Relaxed structures from a DFT study of gaseous TaCl3(NH2); name: amidotrichlorotantalum

They can include metastable forms and fragments. An ion may have rearranged or come apart. Learned potentials proposed many of the starting structures.

The neutral form of TaCl3(NH2) (3 Cl, 2 H, 1 N and 1 Ta atoms, doublet), relaxed in ωB97X-D3(BJ):
7
pbc="F F F"
Ta -0.219 0.4 0.536
Cl -1.396 2.108 -0.457
Cl -1.658 -0.685 1.95
Cl 1.691 0.858 1.73
N 0.402 -0.681 -0.955
H 1.045 -0.36 -1.67
H 0.135 -1.64 -1.134

The cation of TaCl3(NH2) (3 Cl, 2 H, 1 N and 1 Ta atoms, charge +1, singlet), relaxed in ωB97X-D3(BJ):
7
pbc="F F F"
Ta -0.15 0.396 0.541
Cl -1.058 2.279 -0.182
Cl -1.448 -0.765 1.911
Cl 1.771 0.821 1.577
N 0.214 -0.69 -0.975
H 0.295 -0.348 -1.929
H 0.376 -1.694 -0.942

The anion of TaCl3(NH2) (3 Cl, 2 H, 1 N and 1 Ta atoms, charge -1, singlet), relaxed in ωB97X-D3(BJ):
7
pbc="F F F"
Ta 0.149 0.389 0.58
Cl 0.684 2.168 -0.898
Cl -0.449 -1.515 1.866
Cl 0.677 1.688 2.52
N -0.275 -0.703 -1.048
H -0.193 -0.367 -1.995
H -0.592 -1.66 -1.025
